Relaxed structures from a DFT study of a regular As-As bond near the interface of Al2O3 on As-terminated In0.5Ga0.5As(001)

They can include metastable forms and reference structures, such as a clean host or a free molecule. Learned potentials proposed many of the starting structures, and made any amorphous part.

A reaction's end (Al58As56Ga24H6In24O81), relaxed in r2SCAN:
249
Lattice="11.849 0 0 0 11.7451 0 -0.5169 -0.4714 31.2563" pbc="T T T"
As 0.921 0.732 0.219
As 4.134 4.706 0.206
As 7.951 2.077 0.252
As 8.109 7.735 0.256
As 10.636 4.817 0.4
H 5.243 5.725 0.417
As 0.657 6.487 0.504
As 3.459 9.343 0.635
As 9.591 9.694 0.646
In 11.792 2.743 1.57
In 5.779 8.712 1.565
Ga 2.635 11.457 1.605
In 5.71 2.926 1.691
Ga 8.515 -0.003 1.755
Ga 2.613 5.702 1.908
Ga 8.992 5.925 1.855
In 11.677 8.595 1.892
As 4.091 1.29 3.011
As 10.075 1.374 3.118
As 7.375 4.405 3.112
As 4.171 7.179 3.188
As 7.242 10.163 3.214
As 1.407 4.101 3.301
As 1.379 10.121 3.303
As 10.119 7.267 3.515
Ga 8.675 2.818 4.579
In 5.637 11.651 4.644
Ga 2.835 2.706 4.679
In 5.701 5.7 4.695
Ga 2.788 8.628 4.676
In 11.572 11.6 4.676
In 11.704 5.627 4.78
Ga 8.636 8.732 4.77
As 1.409 1.274 6.128
As 7.305 1.348 6.077
As 4.102 10.141 6.142
As 4.157 4.183 6.165
As 10.006 4.212 6.16
As 1.436 7.172 6.166
As 7.269 7.21 6.163
As 10.022 10.159 6.205
Ga 8.644 -0.111 7.596
In 11.657 2.753 7.594
Ga 2.779 5.685 7.593
Ga 8.654 5.731 7.604
In 11.645 8.633 7.624
In 5.687 8.681 7.636
Ga 2.739 11.57 7.636
In 5.749 2.751 7.654
As 1.39 4.252 9.05
As 4.123 1.289 9.107
As 10.039 1.303 9.053
As 7.311 4.272 9.102
As 4.111 7.153 9.063
As 10.016 7.179 9.09
As 1.386 10.101 9.107
As 7.295 10.161 9.07
Ga 2.757 2.805 10.523
Ga 8.707 2.786 10.508
In 11.608 5.67 10.537
Ga 2.747 8.587 10.542
Ga 8.633 8.677 10.54
In 11.612 11.577 10.547
In 5.682 5.721 10.58
In 5.725 11.581 10.607
As 1.351 1.374 11.952
As 7.345 1.379 12.004
As 10.059 4.17 12.035
As 1.349 7.127 11.999
As 7.268 7.205 12.026
As 4.153 10.015 11.993
As 9.992 10.142 12.013
As 4.092 4.247 12.063
Ga 2.751 -0.162 13.254
Ga 8.634 5.661 13.39
In 11.554 8.583 13.418
Ga 8.682 -0.067 13.496
In 5.775 2.831 13.519
Ga 2.68 5.688 13.532
In -0.178 2.76 13.593
In 5.709 8.618 13.637
As 4.184 1.167 14.724
As 1.288 10.228 14.657
As 9.968 7.057 14.853
As 7.418 10.186 14.946
As 7.308 4.359 15.036
As 3.986 7.126 15.031
As 10.098 1.319 15.134
As 1.404 4.171 15.151
Ga 2.674 8.921 16.164
Ga 2.908 2.462 16.331
Ga 8.74 8.572 16.387
In 5.601 11.426 16.389
Ga 8.672 2.883 16.479
In 11.519 5.705 16.471
In -0.202 11.364 16.505
In 5.654 5.748 16.628
As 0.68 7.935 17.446
As 6.589 8.032 17.46
H 8.41 0.29 17.743
As 2.038 0.5 17.767
As 7.291 1.315 17.781
As 4.575 3.512 17.756
As 10.592 9.392 17.909
As 3.716 10.355 17.886
As 9.978 4.485 18.253
H 3.518 6.754 18.401
H 3.537 7.434 18.71
H 1.078 7.705 18.889
Al 3.031 3.982 19.432
O 9.65 -0.22 19.728
O 1.426 4.687 19.75
O 6.878 5.92 19.833
Al 6.919 7.887 19.834
O 0.049 1.965 19.912
Al -0.144 3.762 19.853
Al 8.632 5.746 19.956
Al 1.62 1.054 20.1
Al 7.498 1.765 20.198
O 6.928 9.679 20.152
O 4.595 0.394 20.353
O 8.782 7.516 20.397
Al 10.44 1.075 20.486
O 9.168 2.354 20.524
Al 8.371 10.685 20.485
O 2.767 2.486 20.556
O 3.842 5.163 20.583
Al 4.524 2.024 20.734
O 6.137 2.826 20.712
Al 5.708 10.898 20.736
Al 5.485 5.795 20.885
O 7.21 0.201 21.014
Al 2.15 5.863 21.039
O 5.45 7.566 21.06
O 1.183 -0.099 21.307
O 2.651 7.54 21.414
O 11.183 3.863 21.588
O 8.768 4.988 21.594
O 0.4 6.411 21.596
Al 9.865 8.263 21.647
O -0.283 8.917 21.844
O 9.149 9.89 21.864
Al 9.358 3.352 22.013
Al 4.156 8.354 22.015
O 4.764 10.072 22.048
O 10.542 0.767 22.268
O 6.257 5.171 22.412
Al 1.099 7.873 22.389
Al 0.673 10.42 22.38
O 4.413 2.71 22.476
Al 6.196 3.368 22.459
O 2.001 4.797 22.51
Al 0.197 5.012 22.626
O 7.818 2.595 22.654
Al 2.746 3.262 22.824
Al 7.947 5.929 22.911
O 9.316 7.187 22.986
O 1.962 9.419 23.035
Al 9.752 10.87 23.206
Al 11.439 1.875 23.335
O 1.273 2.45 23.327
Al 4.808 11.008 23.607
O 5.909 0.78 23.736
O 10.125 3.028 23.675
O 4.127 7.745 23.72
O 11.424 10.744 23.819
O 8.499 0.05 24.009
Al 7.498 1.505 24.007
O 3.556 0.546 24.137
O 1.253 7.322 24.09
O 7.114 7.097 24.22
O 6.121 3.183 24.308
O -0.386 5.192 24.317
Al 4.665 1.965 24.45
O 8.33 4.883 24.383
O 6.158 10.05 24.388
O 9.077 9.464 24.521
O 3.255 3.328 24.64
Al 8.833 7.742 24.618
Al 2.604 8.588 24.566
Al 5.422 7.214 24.784
Al 9.974 4.319 24.903
O 3.787 9.992 24.861
O -0.02 1.411 25.015
Al 7.746 10.478 24.971
Al 6.7 4.649 25.109
Al 1.532 2.397 25.233
O 5.141 5.51 25.277
Al 0.834 6.106 25.32
Al -0.122 -0.278 25.4
Al 3.037 -0.279 25.686
O 7.913 1.682 25.806
Al 3.634 4.645 25.829
O 2.492 5.915 25.942
O 1.372 10.754 25.933
O 9.591 6.987 25.956
Al 5.348 9.872 26.006
O 2.475 1.318 26.3
O 4.963 1.986 26.271
O 0.991 3.696 26.252
O 5.353 8.114 26.319
O 2.258 8.451 26.324
O 9.875 3.473 26.45
O 10.329 0.048 26.486
Al 9.545 1.681 26.601
O 7.141 10.277 26.607
Al 6.578 2.341 26.775
O 6.837 4.104 26.755
O 0.315 6.724 26.904
O 4.436 11.131 26.89
Al 10.604 7.562 27.246
O 11.164 9.262 27.266
Al 1.157 9.567 27.343
O 3.533 3.872 27.462
Al 2.162 6.993 27.481
Al 3.52 2.052 27.552
Al 1.12 3.671 27.99
Al 10.645 10.835 27.998
Al 5.226 7.632 28.051
O 3.855 6.537 28.248
Al 9.71 3.718 28.309
Al 7.715 10.029 28.272
O 9.399 1.942 28.372
O 6.92 2.034 28.44
Al 6.775 4.859 28.351
O 6.609 6.594 28.42
O 8.428 8.473 28.374
O 0.489 11.142 28.37
O 1.872 2.147 28.631
O 11.37 4.116 28.691
O 1.699 5.312 28.703
O 1.789 8.456 28.663
O 9.072 11.125 28.734
Al 4.77 11.231 28.659
O 8.483 4.925 28.76
O 10.361 6.768 28.838
O 4.72 9.169 28.787
O 4.475 1.351 28.911
Al 3.638 4.906 28.988
O 6.565 11.18 29.023
Al 8.458 6.868 29.101
Al 8.021 0.817 29.22
O 5.445 4.112 29.225
O 2.994 11.051 29.194
Al 1.568 0.47 29.358
Al -0.069 5.744 29.356
Al 3.074 9.285 29.59
Al 5.689 2.369 29.716
H 9.506 9.429 30.476

A reaction's end (Al58As56Ga24H6In24O81), relaxed in r2SCAN:
249
Lattice="11.849 0 0 0 11.7451 0 -0.5169 -0.4714 31.2563" pbc="T T T"
As 0.942 0.73 0.228
As 7.948 2.071 0.24
As 4.137 4.703 0.2
As 8.128 7.734 0.262
As 10.658 4.821 0.401
H 5.245 5.726 0.396
As 0.678 6.491 0.498
As 3.482 9.344 0.628
As 9.614 9.694 0.643
In 11.817 2.747 1.571
In 5.803 8.715 1.561
Ga 2.663 11.456 1.605
Ga 8.534 -0.002 1.75
In 5.73 2.932 1.686
Ga 2.634 5.704 1.909
Ga 9.019 5.925 1.861
In 11.705 8.599 1.89
As 4.123 1.289 3.016
As 10.099 1.375 3.116
As 7.402 4.404 3.115
As 4.201 7.181 3.188
As 7.271 10.161 3.218
As 1.434 4.103 3.306
As 1.412 10.12 3.308
As 10.155 7.268 3.517
Ga 8.707 2.818 4.585
Ga 2.869 2.708 4.68
In 5.735 5.705 4.697
Ga 2.827 8.629 4.684
In 11.606 11.607 4.676
In 5.675 11.653 4.651
In 11.74 5.633 4.789
Ga 8.676 8.734 4.773
As 1.447 1.276 6.133
As 7.346 1.346 6.091
As 4.196 4.183 6.169
As 10.047 4.21 6.17
As 1.48 7.17 6.179
As 7.32 7.203 6.167
As 4.148 10.138 6.156
As 10.066 10.158 6.21
Ga 8.696 -0.111 7.606
In 11.704 2.758 7.605
Ga 2.826 5.682 7.607
Ga 8.703 5.73 7.619
In 11.696 8.641 7.634
In 5.75 8.678 7.64
Ga 2.782 11.574 7.641
In 5.79 2.753 7.661
As 4.167 1.288 9.119
As 10.096 1.299 9.069
As 1.442 4.247 9.073
As 7.36 4.264 9.115
As 4.181 7.144 9.068
As 10.076 7.18 9.104
As 1.438 10.108 9.121
As 7.359 10.155 9.085
Ga 8.757 2.776 10.52
Ga 2.833 8.6 10.53
In 11.672 -0.159 10.577
Ga 2.802 2.794 10.552
In 5.732 5.701 10.602
In 11.67 5.68 10.56
Ga 8.713 8.684 10.562
In 5.776 11.574 10.605
As 7.4 1.349 12.011
As 1.42 1.356 12.008
As 10.112 4.166 12.036
As 1.46 7.14 11.982
As 7.328 7.206 12.024
As 4.215 10.022 12.017
As 4.155 4.214 12.098
As 10.074 10.139 12.063
Ga 2.835 -0.171 13.33
Ga 8.688 5.665 13.379
In -0.1 8.641 13.424
Ga 8.736 -0.067 13.531
In 5.811 2.743 13.548
Ga 2.749 5.696 13.533
In -0.142 2.757 13.612
In 5.796 8.63 13.633
As 10.145 7.05 14.748
As 1.398 10.269 14.801
As 4.204 1.157 14.854
As 7.338 4.339 14.992
As 4.053 7.157 15.043
As 7.456 10.199 15.01
As 1.437 4.23 15.122
As 10.127 1.317 15.15
Ga 9.061 8.664 16.205
Ga 2.718 8.871 16.299
Ga 2.83 2.548 16.378
Ga 8.673 2.877 16.455
In 11.542 5.697 16.488
In 5.557 11.367 16.547
In -0.091 -0.226 16.629
In 5.609 5.636 16.558
H 6.256 8.664 16.902
As 7.172 7.602 17.42
As 0.732 7.895 17.505
H 8.401 0.307 17.767
As 2.057 0.715 17.782
As 7.279 1.33 17.78
As 4.573 3.505 17.789
As 10.7 9.434 17.918
As 9.941 4.495 18.241
H 4.787 8.527 18.219
As 4.01 9.859 18.172
H 1.139 7.668 18.946
Al 2.974 3.991 19.424
O 9.599 -0.238 19.736
O 1.374 4.702 19.739
O 6.847 5.916 19.833
Al -0.197 3.776 19.858
Al 6.915 7.869 19.859
O -0.031 1.992 19.988
Al 8.605 5.728 19.976
Al 1.555 1.111 20.097
O 6.88 9.657 20.059
Al 7.444 1.762 20.199
O 4.505 0.433 20.347
O 8.748 7.504 20.414
Al 10.379 1.064 20.496
O 9.113 2.348 20.525
O 3.793 5.202 20.547
Al 8.299 10.677 20.474
Al 5.587 10.874 20.61
O 2.716 2.554 20.666
O 6.103 2.845 20.712
Al 4.487 2.051 20.751
Al 5.445 5.789 20.881
O 7.111 0.176 20.952
Al 2.102 5.879 21.032
O 5.43 7.565 21.04
O 1.133 -0.081 21.283
O 2.611 7.555 21.396
O 11.117 3.912 21.582
O 8.712 4.979 21.602
O 0.36 6.431 21.591
Al 9.826 8.269 21.66
O -0.33 8.933 21.839
O 9.078 9.886 21.861
Al 9.32 3.349 22.014
Al 4.123 8.36 21.987
O 4.728 10.072 22.005
O 10.481 0.754 22.275
O 6.215 5.177 22.411
Al 1.06 7.891 22.381
Al 0.638 10.439 22.366
O 4.402 2.718 22.492
Al 6.171 3.372 22.465
O 1.961 4.801 22.493
Al 0.161 5.028 22.622
O 7.783 2.583 22.651
Al 2.691 3.234 22.726
Al 7.91 5.931 22.919
O 9.286 7.181 22.991
O 1.92 9.431 23.024
Al 9.714 10.873 23.194
Al 11.399 1.861 23.332
O 1.223 2.449 23.297
Al 4.785 11.012 23.569
O 5.876 0.781 23.736
O 10.092 3.022 23.67
O 4.096 7.747 23.693
O 11.389 10.75 23.811
O 8.46 0.046 24.004
Al 7.46 1.503 24.012
O 3.521 0.545 24.107
O 1.22 7.328 24.08
O 7.082 7.094 24.218
O 6.101 3.182 24.313
O 11.428 5.199 24.313
Al 4.621 1.973 24.426
O 8.3 4.882 24.383
O 6.125 10.041 24.362
O 9.048 9.46 24.514
O 3.206 3.321 24.608
Al 8.804 7.739 24.623
Al 2.573 8.595 24.55
Al 5.382 7.208 24.766
O 3.758 9.994 24.836
Al 9.946 4.316 24.897
O -0.042 1.413 25.008
Al 7.709 10.468 24.954
Al 6.669 4.651 25.111
Al 1.514 2.408 25.201
O 5.106 5.505 25.262
Al 0.808 6.108 25.311
Al -0.147 -0.275 25.391
Al 3.009 -0.275 25.66
O 7.885 1.68 25.806
Al 3.593 4.634 25.8
O 2.467 5.918 25.928
O 1.345 10.754 25.923
O 9.56 6.987 25.962
Al 5.311 9.868 25.98
O 0.966 3.7 26.233
O 2.447 1.32 26.277
O 4.93 1.99 26.254
O 5.318 8.109 26.301
O 2.235 8.454 26.311
O 9.848 3.471 26.443
O 10.306 0.048 26.478
Al 9.518 1.679 26.594
O 7.106 10.263 26.59
Al 6.545 2.343 26.765
O 6.811 4.107 26.754
O 0.293 6.725 26.898
O 4.406 11.129 26.869
Al 10.583 7.561 27.244
O 11.142 9.261 27.261
Al 1.136 9.568 27.334
O 3.502 3.87 27.443
Al 3.493 2.049 27.53
Al 2.142 6.995 27.466
Al 1.097 3.668 27.97
Al 5.205 7.63 28.034
Al 10.622 10.834 27.988
O 3.832 6.537 28.238
Al 9.687 3.717 28.299
Al 6.752 4.859 28.348
Al 7.687 10.026 28.254
O 9.373 1.941 28.366
O 6.892 2.034 28.43
O 6.588 6.595 28.417
O 8.406 8.473 28.372
O 0.464 11.142 28.367
O 1.846 2.143 28.614
Al 4.746 11.23 28.636
O 11.348 4.113 28.678
O 1.679 5.305 28.693
O 1.771 8.456 28.653
O 9.045 11.122 28.72
O 8.461 4.923 28.761
O 10.344 6.766 28.836
O 4.703 9.169 28.769
O 4.448 1.349 28.893
Al 3.613 4.902 28.969
O 6.541 11.182 29.003
Al 8.441 6.868 29.096
Al 7.994 0.814 29.204
O 5.418 4.109 29.212
O 2.973 11.045 29.18
Al 1.551 0.468 29.346
Al -0.085 5.738 29.348
Al 3.061 9.281 29.577
Al 5.66 2.365 29.703
H 9.526 9.422 30.471

A reaction's end (Al58As56Ga24H6In24O81), relaxed in r2SCAN:
249
Lattice="11.849 0 0 0 11.7451 0 -0.5169 -0.4714 31.2563" pbc="T T T"
As 0.931 0.741 0.222
As 7.943 2.071 0.24
As 4.137 4.711 0.205
As 8.118 7.743 0.257
As 10.655 4.844 0.404
H 5.245 5.736 0.394
As 0.677 6.51 0.499
As 3.471 9.359 0.637
As 9.602 9.704 0.64
In 11.808 2.762 1.564
In 5.794 8.725 1.56
Ga 2.651 11.476 1.604
Ga 8.524 0.01 1.749
In 5.723 2.947 1.688
Ga 2.627 5.72 1.907
Ga 9.008 5.946 1.861
In 11.694 8.618 1.888
As 4.107 1.311 3.015
As 10.087 1.394 3.11
As 7.391 4.425 3.113
As 4.187 7.197 3.186
As 7.254 10.18 3.212
As 1.42 4.121 3.301
As 1.398 10.143 3.306
As 10.138 7.293 3.517
In 5.658 -0.071 4.644
Ga 8.693 2.84 4.578
Ga 2.851 2.732 4.68
In 5.719 5.726 4.696
Ga 2.81 8.649 4.678
In 11.59 11.63 4.672
In 11.723 5.652 4.78
Ga 8.654 8.761 4.771
As 1.424 1.305 6.131
As 7.324 1.374 6.081
As 4.128 10.162 6.146
As 4.171 4.212 6.167
As 10.024 4.239 6.161
As 1.456 7.196 6.17
As 7.287 7.239 6.165
As 10.04 10.192 6.205
Ga 8.67 -0.075 7.603
In 11.677 2.788 7.602
Ga 2.796 5.712 7.603
Ga 8.674 5.763 7.603
In 11.667 8.669 7.619
Ga 2.762 11.597 7.628
In 5.767 2.781 7.652
In 5.718 8.713 7.65
As 4.142 1.315 9.103
As 10.06 1.344 9.069
As 1.409 4.282 9.069
As 7.328 4.306 9.099
As 4.129 7.188 9.071
As 10.04 7.216 9.085
As 1.407 10.139 9.102
As 7.332 10.197 9.088
Ga 2.778 2.819 10.53
Ga 8.722 2.834 10.517
In 11.624 5.718 10.544
Ga 2.763 8.63 10.542
In 5.751 -0.121 10.608
In 11.652 -0.121 10.551
In 5.699 5.749 10.58
Ga 8.688 8.721 10.555
As 1.381 1.401 11.988
As 7.365 1.422 12.015
As 10.074 4.221 12.044
As 1.359 7.183 12.006
As 7.299 7.243 12.008
As 4.171 10.062 11.989
As 10.073 10.175 12.04
As 4.119 4.256 12.059
Ga 2.786 -0.14 13.296
Ga 8.657 5.726 13.396
Ga 8.756 -0.006 13.472
Ga 2.668 5.688 13.486
In -0.196 8.666 13.509
In -0.168 2.811 13.602
In 5.79 2.854 13.553
In 5.736 8.653 13.597
As 4.13 1.263 14.783
As 1.413 10.277 14.809
As 3.992 7.135 14.944
As 9.959 7.152 14.871
As 7.403 10.29 14.875
As 7.324 4.428 15.047
As 10.12 1.359 15.134
As 1.384 4.268 15.146
Ga 8.762 8.797 16.299
Ga 2.834 8.898 16.272
In 5.629 -0.175 16.357
Ga 2.783 2.538 16.412
Ga 8.701 2.943 16.465
In 11.52 5.808 16.488
In -0.104 -0.208 16.611
In 5.531 5.729 16.559
As 0.713 8.021 17.498
As 6.577 7.987 17.508
H 8.429 0.338 17.725
As 2.114 0.595 17.78
As 7.322 1.377 17.761
As 4.564 3.524 17.752
As 10.603 9.495 17.905
As 4.674 9.637 17.857
As 9.993 4.514 18.244
H 3.339 6.522 18.346
H 3.359 7.187 18.687
H 1.003 7.742 18.957
Al 3.018 3.942 19.451
O 9.6 -0.231 19.743
O 1.417 4.662 19.755
O 6.88 5.894 19.821
Al -0.161 3.752 19.861
Al 6.919 7.842 19.903
O -0.001 1.965 19.967
Al 8.636 5.708 19.971
Al 1.575 1.058 20.081
Al 7.467 1.747 20.191
O 6.942 9.613 20.189
O 4.515 0.354 20.319
O 8.775 7.484 20.397
Al 10.404 1.057 20.5
O 9.135 2.341 20.521
Al 8.333 10.67 20.515
O 3.832 5.126 20.601
Al 5.625 10.821 20.614
O 2.747 2.493 20.658
O 6.099 2.796 20.711
Al 4.502 1.962 20.775
O 7.124 0.168 20.945
Al 5.48 5.74 20.881
Al 2.139 5.835 21.046
O 5.452 7.51 21.078
O 1.145 -0.12 21.278
O 2.641 7.515 21.405
O 11.147 3.87 21.588
O 8.745 4.961 21.603
O 0.39 6.393 21.593
Al 9.851 8.245 21.655
O -0.299 8.895 21.84
O 9.135 9.872 21.876
Al 9.34 3.327 22.017
Al 4.149 8.316 22.01
O 4.74 10.033 22.011
O 10.503 0.743 22.279
O 6.249 5.131 22.41
Al 1.087 7.853 22.385
Al 0.66 10.403 22.368
O 4.417 2.654 22.506
Al 6.184 3.33 22.464
O 1.981 4.763 22.51
O 7.801 2.552 22.646
Al 0.182 4.996 22.627
Al 2.715 3.2 22.745
Al 7.931 5.902 22.921
O 9.297 7.163 22.985
O 1.942 9.396 23.029
Al 9.744 10.852 23.215
Al 11.415 1.844 23.341
O 1.247 2.411 23.309
Al 4.801 10.973 23.575
O 5.897 0.743 23.745
O 10.106 3.003 23.676
O 4.111 7.713 23.714
O 11.419 10.731 23.817
O 8.479 0.021 24.008
Al 7.479 1.478 24.015
O 3.54 0.51 24.113
O 1.24 7.294 24.085
O 7.1 7.066 24.221
O 6.122 3.147 24.314
O 11.445 5.172 24.316
Al 4.64 1.937 24.432
O 8.317 4.855 24.385
O 6.143 10.003 24.366
O 9.068 9.438 24.526
O 3.227 3.295 24.616
Al 8.82 7.717 24.621
Al 2.589 8.562 24.56
Al 5.404 7.182 24.78
O 3.775 9.963 24.846
Al 9.962 4.296 24.903
O -0.035 1.398 25.022
Al 7.724 10.445 24.957
Al 6.687 4.62 25.109
Al 1.529 2.385 25.21
O 5.126 5.476 25.264
Al 0.828 6.074 25.317
Al -0.127 -0.293 25.4
Al 3.027 -0.304 25.668
O 7.905 1.658 25.808
Al 3.612 4.61 25.805
O 2.488 5.895 25.935
O 1.362 10.732 25.932
O 9.579 6.958 25.956
Al 5.328 9.843 25.987
O 0.983 3.684 26.235
O 2.462 1.296 26.28
O 4.946 1.962 26.259
O 5.338 8.084 26.313
O 2.245 8.429 26.319
O 9.864 3.45 26.448
O 10.319 0.022 26.481
Al 9.537 1.657 26.598
O 7.118 10.25 26.593
Al 6.561 2.318 26.765
O 6.825 4.082 26.755
O 0.308 6.697 26.9
O 4.422 11.104 26.875
Al 10.598 7.534 27.24
O 11.154 9.235 27.262
Al 1.147 9.544 27.34
O 3.519 3.847 27.447
Al 3.506 2.027 27.534
Al 2.154 6.971 27.474
Al 1.108 3.65 27.975
Al 5.215 7.609 28.047
Al 10.63 10.806 27.99
O 3.844 6.516 28.246
Al 9.698 3.697 28.302
Al 7.696 10.008 28.259
O 9.387 1.921 28.37
O 6.905 2.01 28.429
Al 6.763 4.835 28.35
O 6.598 6.571 28.424
O 8.412 8.454 28.368
O 0.47 11.117 28.372
O 1.857 2.124 28.612
Al 4.756 11.208 28.642
O 11.358 4.093 28.684
O 1.69 5.284 28.698
O 1.78 8.433 28.66
O 9.055 11.103 28.722
O 8.471 4.901 28.763
O 10.35 6.746 28.833
O 4.709 9.148 28.78
O 4.458 1.328 28.898
Al 3.625 4.881 28.974
O 6.551 11.161 29.012
Al 8.448 6.85 29.096
Al 8.007 0.796 29.209
O 5.429 4.086 29.216
O 2.978 11.028 29.177
Al 1.555 0.451 29.345
Al -0.08 5.721 29.354
Al 3.064 9.266 29.583
Al 5.674 2.344 29.702
H 9.513 9.434 30.468

A reaction's end (Al58As56Ga24H6In24O81), relaxed in r2SCAN:
249
Lattice="11.849 0 0 0 11.7451 0 -0.5169 -0.4714 31.2563" pbc="T T T"
As 0.865 0.667 0.197
As 4.112 4.664 0.233
As 8.081 7.72 0.234
As 7.978 2.042 0.299
As 10.588 4.744 0.391
H 5.22 5.671 0.498
As 0.61 6.42 0.528
As 3.4 9.274 0.646
As 9.568 9.661 0.638
In 11.746 2.672 1.555
In 5.731 8.668 1.551
Ga 2.575 11.394 1.592
In 5.672 2.85 1.68
Ga 8.488 11.69 1.749
Ga 8.94 5.87 1.819
Ga 2.566 5.638 1.913
In 11.63 8.534 1.885
As 4.037 1.224 2.979
As 10.042 1.308 3.106
As 7.325 4.349 3.076
As 4.128 7.119 3.165
As 7.203 10.108 3.188
As 1.358 4.028 3.28
As 1.325 10.061 3.284
As 10.059 7.204 3.485
Ga 8.623 2.756 4.527
Ga 2.784 2.634 4.649
Ga 2.737 8.563 4.635
In 5.583 11.586 4.604
In 5.647 5.629 4.659
In 11.641 5.554 4.736
Ga 8.578 8.663 4.739
In 11.521 11.529 4.655
As 7.254 1.292 6.017
As 1.356 1.204 6.087
As 4.101 4.115 6.12
As 9.944 4.134 6.103
As 1.377 7.103 6.101
As 7.214 7.135 6.118
As 4.044 10.076 6.087
As 9.964 10.089 6.165
In 11.588 2.675 7.533
Ga 2.707 5.617 7.526
Ga 8.593 5.64 7.54
Ga 8.587 11.579 7.531
In 5.7 2.685 7.595
In 5.62 8.608 7.565
In 11.588 8.552 7.562
Ga 2.682 11.495 7.578
As 4.066 1.221 9.022
As 9.979 1.233 9.002
As 1.309 4.187 8.968
As 4.039 7.086 8.982
As 9.965 7.075 8.998
As 1.328 10.021 9.035
As 7.228 10.102 8.968
As 7.252 4.199 9.05
Ga 2.686 2.738 10.408
Ga 8.563 8.585 10.38
Ga 8.65 2.715 10.46
In 11.532 5.577 10.482
In 5.596 5.651 10.496
Ga 2.683 8.511 10.466
In 5.67 11.52 10.508
In 11.555 11.489 10.475
As 1.333 1.28 11.84
As 7.282 1.277 11.924
As 3.995 4.172 11.948
As 1.303 7.036 11.918
As 7.164 7.196 11.885
As 4.099 9.957 11.894
As 9.928 9.982 11.857
As 9.977 4.11 11.99
Ga 8.477 5.652 13.247
Ga 2.724 11.509 13.178
In 11.496 8.482 13.309
Ga 8.651 11.504 13.326
In 5.691 2.775 13.375
In -0.217 2.621 13.467
Ga 2.61 5.595 13.464
In 5.636 8.589 13.542
As 1.225 10.149 14.532
As 4.135 1.132 14.674
As 9.863 6.998 14.722
As 7.168 4.331 14.839
As 10.007 1.112 14.858
As 3.904 7.121 14.946
As 7.315 10.149 14.898
As 1.306 4.1 15.037
Ga 9.052 3.139 16.048
Ga 2.376 8.721 16.09
Ga 2.835 2.5 16.217
In 11.001 5.177 16.239
Ga 8.777 8.604 16.213
In 11.527 11.272 16.316
In 5.821 0.031 16.388
In 5.501 5.638 16.43
H 5.83 8.8 17.129
As 0.486 7.634 17.289
As 3.544 10.545 17.434
As 6.804 7.712 17.524
As 1.843 0.585 17.64
H 8.618 0.519 17.694
As 7.563 1.613 17.667
As 4.534 3.501 17.659
As 10.565 9.316 17.797
As 10.038 4.696 18.623
H 1.029 7.586 18.711
H 3.561 10.086 18.884
Al 3.105 4.035 19.42
O 9.785 -0.123 19.788
O 1.536 4.748 19.848
O 0.105 2.111 19.907
Al 1.622 1.12 20.039
Al -0.066 3.928 20.013
O 7.017 6.02 19.974
Al 6.999 7.943 19.978
Al 7.538 1.882 20.138
O 6.991 9.753 20.132
Al 8.789 5.889 20.189
O 4.673 0.386 20.32
O 2.856 2.464 20.383
Al 10.477 1.275 20.454
Al 8.468 10.759 20.451
O 9.168 2.481 20.6
O 3.937 5.229 20.56
O 8.791 7.688 20.58
O 6.141 2.847 20.744
Al 4.542 2.005 20.774
Al 5.825 10.974 20.81
Al 5.565 5.845 20.935
O 7.309 0.29 20.966
Al 2.252 5.91 21.091
O 5.505 7.63 21.115
O 1.188 -0.048 21.244
O 2.715 7.604 21.433
O 0.485 6.431 21.659
O 11.343 3.793 21.823
O 8.84 5.06 21.788
Al 9.871 8.399 21.846
O -0.243 8.959 21.877
O 9.199 10.066 21.94
Al 4.208 8.413 22.071
O 4.849 10.127 22.088
Al 9.356 3.402 22.16
O 10.581 1.06 22.276
Al 1.148 7.927 22.402
Al 0.728 10.476 22.358
O 4.406 2.739 22.487
Al 6.205 3.381 22.508
O 6.269 5.192 22.47
O 2.14 4.906 22.609
O 7.827 2.62 22.739
Al 0.315 5.085 22.749
Al 2.855 3.397 23.028
Al 7.935 5.982 23.034
O 2.02 9.489 23.03
Al 9.864 11.3 23.015
O 9.326 7.256 23.119
Al -0.354 2.199 23.344
O 1.382 2.568 23.435
O 11.423 10.866 23.73
Al 4.869 11.044 23.663
O 5.954 0.816 23.763
O 10.096 3.191 23.845
O 4.157 7.787 23.763
O 8.564 0.053 24.055
Al 7.542 1.517 24.081
O 1.291 7.416 24.121
O 3.607 0.578 24.198
O 7.11 7.141 24.301
O 6.102 3.214 24.36
O -0.292 5.262 24.413
O 6.221 10.09 24.43
O 8.285 4.946 24.497
Al 4.716 1.972 24.552
Al 2.639 8.66 24.591
O 3.358 3.365 24.767
Al 8.844 7.676 24.791
Al 5.429 7.253 24.858
O 9.118 9.344 24.908
O 3.838 10.029 24.888
O -0.009 1.489 24.982
Al 7.84 10.446 25.026
Al 9.972 4.555 25.082
Al 6.678 4.652 25.197
Al -0.115 -0.209 25.342
Al 1.549 2.401 25.323
O 5.152 5.557 25.371
Al 0.876 6.236 25.377
Al 3.058 -0.268 25.728
O 7.959 1.718 25.855
Al 3.662 4.689 25.946
O 1.365 10.767 25.877
O 2.507 5.947 26.001
O 9.695 6.721 25.989
Al 5.404 9.924 26.053
O 2.296 8.485 26.347
O 2.504 1.316 26.366
O 5.016 1.951 26.352
O 1.043 3.677 26.359
O 5.373 8.166 26.38
O 10.391 0.116 26.496
Al 9.608 1.758 26.633
O 9.893 3.558 26.556
O 7.141 10.366 26.655
O 6.82 4.096 26.834
Al 6.624 2.33 26.855
O 0.352 6.783 26.978
O 4.432 11.124 26.955
Al 10.592 7.562 27.295
O 11.176 9.262 27.277
Al 1.163 9.582 27.335
O 3.588 3.875 27.546
Al 2.194 7.031 27.539
Al 3.558 2.047 27.623
Al 10.691 10.86 27.976
Al 1.152 3.665 28.083
Al 5.243 7.658 28.102
O 3.881 6.55 28.296
O 8.506 8.44 28.274
Al 7.772 10.019 28.273
O 0.546 11.143 28.348
O 9.444 1.946 28.419
Al 9.739 3.732 28.416
Al 6.787 4.874 28.415
O 6.626 6.613 28.442
O 6.968 2.024 28.512
O 1.919 2.143 28.706
O 1.807 8.489 28.679
O 9.124 11.111 28.739
Al 4.811 11.22 28.722
O -0.44 4.122 28.773
O 8.495 4.948 28.811
O 1.734 5.327 28.76
O 10.386 6.769 28.887
O 4.737 9.181 28.86
O 4.525 1.345 28.971
Al 3.663 4.92 29.059
Al 8.482 6.87 29.117
O 6.618 11.146 29.08
Al 8.073 0.795 29.261
O 5.485 4.122 29.314
O 3.032 11.067 29.275
Al 1.591 0.458 29.393
Al -0.027 5.766 29.381
Al 3.079 9.3 29.631
Al 5.73 2.37 29.777
H 9.492 9.405 30.471
